Relaxed structures from a DFT study of the aqueous cleavage of the In-P bond of In(OH)2(H2O)-PH2 (a cluster model of InP) by water; no further explicit waters, hydrolysis

They can include metastable forms and fragments. Learned potentials proposed many of the starting structures.

The reactants' complex (8 H, 1 In, 4 O and 1 P atoms, singlet), relaxed in B3LYP-D4 in a continuum of water:
14
pbc="F F F"
O 1.14 2.267 -0.162
In 0.077 0.615 -0.814
O 1.609 -0.798 -0.591
O -0.829 0.135 1.245
P -1.723 0.531 -2.55
O 1.114 -1.566 1.901
H 0.617 3.072 -0.297
H 1.426 -1.355 0.97
H -0.2 -0.519 1.67
H -1.686 -0.319 1.176
H -2.591 1.352 -1.777
H -2.251 -0.686 -2.033
H 1.502 -1.52 -1.228
H 1.795 -1.21 2.491

The products' complex (8 H, 1 In, 4 O and 1 P atoms, singlet), relaxed in B3LYP-D4 in a continuum of water:
14
pbc="F F F"
O 0.602 -1.323 -1.751
In 1.143 -1.065 0.207
O -0.278 -1.552 1.601
O 3.088 -1.418 0.729
P -2.111 1.451 -0.559
O 1.08 1.192 0.264
H -0.362 -1.246 -1.822
H 0.155 -1.767 2.441
H 1.286 1.563 1.139
H 3.649 -1.354 -0.059
H -3.139 1.447 0.416
H -2.511 0.254 -1.205
H 0.158 1.484 0.058
H -2.759 2.333 -1.46
